Relaxed structures: GaN/In0.1875Al0.375Ga0.4375N on GaN(0001)

Each layer is strained to the substrate's lattice, and an alloy is one quasirandom cell.

A superlattice of the two layers (Al8Ga36In4N48), relaxed in r2SCAN:
96
Lattice="6.364 0 0 -3.182 5.5114 0 0 0 31.2785" pbc="T T T"
N 1.61 0.913 0.626
N 0.02 3.661 0.613
N 3.192 3.656 0.624
N 4.784 0.908 0.794
Ga 0.031 1.837 1.312
Ga 3.179 1.836 1.327
Ga -1.574 4.58 1.264
Ga 1.604 4.561 1.315
N -1.579 4.583 3.232
N 0.021 1.833 3.262
N 3.184 1.833 3.271
N 1.602 4.572 3.264
Ga 1.601 0.904 3.902
Ga 4.785 0.909 3.882
Ga 0.007 3.667 3.902
Ga 3.197 3.669 3.904
N 4.783 0.912 5.841
N 1.6 0.909 5.853
N 0.006 3.669 5.853
N 3.194 3.67 5.854
Ga 0.008 1.83 6.487
Ga 3.193 1.83 6.486
Ga -1.582 4.587 6.498
Ga 1.6 4.588 6.488
N 0.004 1.834 8.441
N 3.187 1.834 8.44
N -1.586 4.59 8.448
N 1.595 4.59 8.441
Ga 1.595 0.918 9.083
Ga 4.777 0.916 9.081
Ga 0.005 3.671 9.083
Ga 3.185 3.671 9.082
N 1.59 0.921 11.037
N 4.773 0.92 11.033
N 0.001 3.674 11.037
N 3.181 3.675 11.035
Ga -0.003 1.838 11.679
Ga 3.184 1.838 11.676
Ga -1.592 4.594 11.672
Ga 1.591 4.597 11.675
N -0.008 1.84 13.636
N 3.181 1.841 13.628
N -1.596 4.597 13.624
N 1.587 4.602 13.627
Ga 1.587 0.921 14.264
Ga 4.767 0.922 14.288
Ga -0.005 3.682 14.265
Ga 3.178 3.681 14.264
N 1.617 0.939 16.213
N 0.022 3.706 16.214
N 3.147 3.668 16.216
N 4.734 0.907 16.264
Ga 0.01 1.857 16.842
Al 3.162 1.861 16.809
Ga -1.603 4.598 16.845
Al 1.59 4.582 16.819
N 3.08 1.915 18.676
N 1.591 4.49 18.693
N 0.085 1.905 18.789
N -1.607 4.597 18.807
Ga 1.612 0.935 19.427
In 4.736 0.92 19.45
Ga 0.006 3.706 19.446
Ga 3.159 3.672 19.452
N 1.721 0.867 21.377
N -0.003 3.832 21.416
N 3.169 3.673 21.457
N 4.631 0.865 21.556
Al -1.606 4.622 22.027
In 0.016 1.844 22.118
Al 3.157 1.842 22.107
Al 1.59 4.604 22.075
N -1.702 4.702 23.931
N 3.122 1.821 24.036
N 1.673 4.641 23.95
N 0.017 1.719 24.226
Al 1.588 0.9 24.72
Ga 4.739 0.897 24.734
In -0.03 3.727 24.747
Ga 3.174 3.688 24.677
N 1.642 0.901 26.624
N 4.728 0.874 26.726
N 3.155 3.651 26.665
N 0.028 3.694 26.848
Ga 0.024 1.807 27.301
Al 3.165 1.833 27.278
Al 1.61 4.569 27.337
Ga -1.608 4.591 27.364
N 0.103 1.865 29.24
N 3.092 1.884 29.163
N 1.618 4.482 29.206
N -1.59 4.586 29.321
Ga 1.61 0.923 29.936
Ga 0.029 3.659 29.911
Ga 3.179 3.65 29.933
In 4.766 0.913 29.959

A superlattice of the two layers (Al9Ga34In5N48), relaxed in r2SCAN:
96
Lattice="6.364 0 0 -3.182 5.5114 0 0 0 31.2785" pbc="T T T"
N 3.172 1.833 0.599
N -1.583 4.588 0.559
N 1.59 4.572 0.593
N 0.004 1.831 0.817
Ga 1.612 0.893 1.306
Ga 4.75 0.895 1.288
Ga -0.003 3.692 1.305
Ga 3.19 3.671 1.251
N 1.604 0.904 3.25
N 4.761 0.906 3.238
N -0.002 3.685 3.249
N 3.187 3.672 3.214
Ga -0.001 1.831 3.851
Ga 3.184 1.837 3.877
Ga -1.594 4.586 3.889
Ga 1.596 4.587 3.878
N -0.001 1.835 5.811
N 3.182 1.839 5.826
N -1.594 4.589 5.835
N 1.594 4.59 5.827
Ga 1.589 0.92 6.459
Ga 4.774 0.918 6.458
Ga 0.001 3.67 6.459
Ga 3.18 3.672 6.471
N 1.589 0.923 8.411
N 4.772 0.921 8.41
N 0.001 3.674 8.411
N 3.179 3.675 8.419
Ga -1.591 4.596 9.043
Ga -0.002 1.838 9.052
Ga 3.182 1.837 9.053
Ga 1.589 4.597 9.052
N -0.004 1.841 11.003
N 3.182 1.839 11.005
N -1.591 4.599 10.989
N 1.587 4.601 11.003
Ga 1.587 0.92 11.635
Ga -0.006 3.681 11.634
Ga 3.184 3.683 11.625
Ga 4.773 0.924 11.655
N 1.585 0.918 13.584
N 4.775 0.927 13.617
N -0.009 3.685 13.583
N 3.188 3.689 13.567
Ga 0.014 1.857 14.234
Ga 3.165 1.86 14.207
Ga -1.597 4.597 14.239
Ga 1.593 4.58 14.217
N 3.084 1.914 16.131
N 1.596 4.488 16.15
N 0.092 1.905 16.184
N -1.602 4.596 16.208
Ga 1.609 0.929 16.84
In 4.75 0.925 16.871
Ga 0.003 3.701 16.86
Ga 3.171 3.675 16.877
N 1.723 0.864 18.789
N -0.002 3.83 18.83
N 3.175 3.673 18.877
N 4.638 0.865 18.975
Al -1.602 4.621 19.443
In 0.022 1.843 19.534
Al 3.161 1.839 19.518
Al 1.592 4.603 19.486
N -1.697 4.702 21.344
N 3.124 1.819 21.445
N 1.674 4.64 21.361
N 0.02 1.718 21.639
Al 1.59 0.899 22.13
Ga 4.742 0.896 22.143
Ga 3.177 3.687 22.078
In -0.027 3.725 22.158
N 1.643 0.904 24.033
N 4.733 0.877 24.134
N 3.157 3.652 24.058
N 0.03 3.695 24.258
Ga 0.028 1.81 24.719
Al 3.168 1.839 24.676
Al 1.618 4.569 24.733
Ga -1.612 4.59 24.76
N 3.094 1.9 26.554
N 1.632 4.48 26.596
N 0.107 1.871 26.67
N -1.599 4.585 26.709
Ga 1.63 0.917 27.326
In 4.753 0.909 27.344
Ga 0.03 3.687 27.299
Ga 3.18 3.654 27.357
N 1.743 0.848 29.277
N 0.022 3.821 29.262
N 3.191 3.664 29.36
N 4.66 0.844 29.451
Al -1.565 4.594 29.915
Al 3.183 1.829 29.983
In 0.04 1.851 29.99
Al 1.593 4.58 29.971
